Relaxed structures: Zn(0001) on TiO2(100) (rutile structure)

The metal film is strained to fit the substrate, and the learned potential PET-MAD placed it. DFT then relaxed the substrate's upper half and the film's two nearest planes, with the rest of the film rigid.

The strained film alone (56 Zn atoms), relaxed in r2SCAN+rVV10:
56
Lattice="-4.5833 0 0 0 -17.711 0 0 0 29.8925" pbc="T T F"
Zn -0.79 -15.593 16.99
Zn -3.085 -14.33 17.046
Zn -0.795 -13.062 16.991
Zn -0.791 -10.526 17.007
Zn -0.791 -7.996 16.998
Zn -3.082 -16.86 17.067
Zn -3.084 -11.794 17.051
Zn -3.084 -9.26 17.063
Zn -3.082 -6.728 17.067
Zn -0.79 -5.461 17.063
Zn -3.081 -4.201 17.055
Zn -0.789 -2.939 17.064
Zn -3.08 -1.676 17.055
Zn -0.789 -0.416 17.066
Zn -3.849 -13.06 19.425
Zn -1.553 -16.845 19.47
Zn -3.849 -15.584 19.482
Zn -1.551 -14.32 19.471
Zn -1.55 -11.796 19.478
Zn -3.848 -10.533 19.475
Zn -1.551 -9.269 19.452
Zn -3.849 -8.003 19.479
Zn -1.552 -6.742 19.477
Zn -3.844 -5.472 19.484
Zn -1.553 -4.206 19.48
Zn -3.844 -2.938 19.489
Zn -1.553 -1.671 19.483
Zn -3.845 -0.405 19.484
Zn -3.084 -16.854 21.818
Zn -0.793 -15.589 21.818
Zn -3.084 -14.324 21.818
Zn -0.793 -13.059 21.818
Zn -3.084 -11.794 21.818
Zn -0.793 -10.529 21.818
Zn -3.084 -9.264 21.818
Zn -0.793 -7.999 21.818
Zn -3.084 -6.733 21.818
Zn -0.793 -5.468 21.818
Zn -3.084 -4.203 21.818
Zn -0.793 -2.938 21.818
Zn -3.084 -1.673 21.818
Zn -0.793 -0.408 21.818
Zn -1.557 -16.854 24.189
Zn -3.848 -15.589 24.189
Zn -1.557 -14.324 24.189
Zn -3.848 -13.059 24.189
Zn -1.557 -11.794 24.189
Zn -3.848 -10.529 24.189
Zn -1.557 -9.264 24.189
Zn -3.848 -7.999 24.189
Zn -1.557 -6.733 24.189
Zn -3.848 -5.468 24.189
Zn -1.557 -4.203 24.189
Zn -3.848 -2.938 24.189
Zn -1.557 -1.673 24.189
Zn -3.848 -0.408 24.189

The substrate's slab alone (48 O and 24 Ti atoms), relaxed in r2SCAN+rVV10:
72
Lattice="-4.5833 0 0 0 -17.711 0 0 0 29.8925" pbc="T T F"
O -2.967 -14.759 5.5
O -2.967 -11.807 5.5
O -2.967 -8.855 5.5
O -2.967 -5.904 5.5
O -2.967 -2.952 5.5
O -2.967 0 5.5
Ti -2.47 -16.235 6.474
Ti -2.47 -13.283 6.474
Ti -2.47 -10.331 6.474
Ti -2.47 -7.379 6.474
Ti -2.47 -4.427 6.474
Ti -2.47 -1.476 6.474
O -1.281 -14.76 7.274
O -1.281 -11.808 7.274
O -1.281 -8.856 7.274
O -1.281 -5.904 7.274
O -1.281 -2.952 7.274
O -1.281 -0.001 7.274
O -3.66 -16.235 7.854
O -3.66 -13.283 7.854
O -3.66 -10.331 7.854
O -3.66 -7.38 7.854
O -3.66 -4.428 7.854
O -3.66 -1.476 7.854
Ti -0.134 -14.758 8.718
Ti -0.134 -11.807 8.718
Ti -0.134 -8.855 8.718
Ti -0.134 -5.903 8.718
Ti -0.134 -2.951 8.718
Ti -0.134 0.001 8.718
O -0.897 -16.235 9.639
O -0.897 -13.283 9.639
O -0.897 -10.331 9.639
O -0.897 -7.38 9.639
O -0.897 -4.428 9.639
O -0.897 -1.476 9.639
O -3.198 -14.759 10.172
O -3.198 -11.807 10.172
O -3.198 -8.856 10.172
O -3.198 -5.904 10.172
O -3.198 -2.952 10.172
O -3.198 0 10.172
Ti -2.421 -16.235 11.079
Ti -2.421 -13.284 11.079
Ti -2.421 -10.332 11.079
Ti -2.421 -7.38 11.079
Ti -2.421 -4.428 11.079
Ti -2.421 -1.476 11.079
O -1.354 -14.759 11.932
O -1.354 -11.807 11.932
O -1.354 -8.855 11.932
O -1.354 -5.904 11.932
O -1.354 -2.952 11.932
O -1.354 0 11.932
O -3.557 -16.235 12.531
O -3.557 -13.283 12.531
O -3.557 -10.331 12.531
O -3.557 -7.38 12.531
O -3.557 -4.428 12.531
O -3.557 -1.476 12.531
Ti -0.171 -14.759 13.32
Ti -0.171 -11.807 13.32
Ti -0.171 -8.856 13.32
Ti -0.171 -5.904 13.32
Ti -0.171 -2.952 13.32
Ti -0.171 0 13.32
O -0.674 -16.235 14.29
O -0.674 -13.283 14.29
O -0.674 -10.331 14.29
O -0.674 -7.38 14.29
O -0.674 -4.428 14.29
O -0.674 -1.476 14.29

The strained film alone (56 Zn atoms), relaxed in r2SCAN+rVV10:
56
Lattice="-4.5833 0 0 0 -17.711 0 0 0 29.8925" pbc="T T F"
Zn -3.544 -16.717 16.523
Zn -1.252 -15.452 16.523
Zn -3.544 -14.187 16.523
Zn -1.252 -12.922 16.523
Zn -3.544 -11.656 16.523
Zn -1.252 -10.391 16.523
Zn -3.544 -9.126 16.523
Zn -1.252 -7.861 16.523
Zn -3.544 -6.596 16.523
Zn -1.252 -5.331 16.523
Zn -3.544 -4.066 16.523
Zn -1.252 -2.801 16.523
Zn -3.544 -1.536 16.523
Zn -1.252 -0.271 16.523
Zn -2.008 -16.716 18.931
Zn -4.3 -15.451 18.931
Zn -2.008 -14.186 18.931
Zn -4.3 -12.921 18.931
Zn -2.008 -11.655 18.931
Zn -4.3 -10.39 18.931
Zn -2.008 -9.125 18.931
Zn -4.3 -7.86 18.931
Zn -2.008 -6.595 18.931
Zn -4.3 -5.33 18.931
Zn -2.008 -4.065 18.931
Zn -4.3 -2.8 18.931
Zn -2.008 -1.535 18.931
Zn -4.3 -0.27 18.931
Zn -3.544 -16.715 21.242
Zn -1.253 -15.45 21.242
Zn -3.544 -14.185 21.242
Zn -1.253 -12.92 21.242
Zn -3.544 -11.655 21.242
Zn -1.253 -10.39 21.242
Zn -3.544 -9.125 21.242
Zn -1.253 -7.86 21.242
Zn -3.544 -6.595 21.242
Zn -1.253 -5.33 21.242
Zn -3.544 -4.065 21.242
Zn -1.253 -2.8 21.242
Zn -3.544 -1.535 21.242
Zn -1.253 -0.269 21.242
Zn -2.017 -16.715 23.612
Zn -4.308 -15.45 23.612
Zn -2.017 -14.185 23.612
Zn -4.308 -12.92 23.612
Zn -2.017 -11.655 23.612
Zn -4.308 -10.39 23.612
Zn -2.017 -9.125 23.612
Zn -4.308 -7.86 23.612
Zn -2.017 -6.595 23.612
Zn -4.308 -5.33 23.612
Zn -2.017 -4.065 23.612
Zn -4.308 -2.8 23.612
Zn -2.017 -1.534 23.612
Zn -4.308 -0.269 23.612
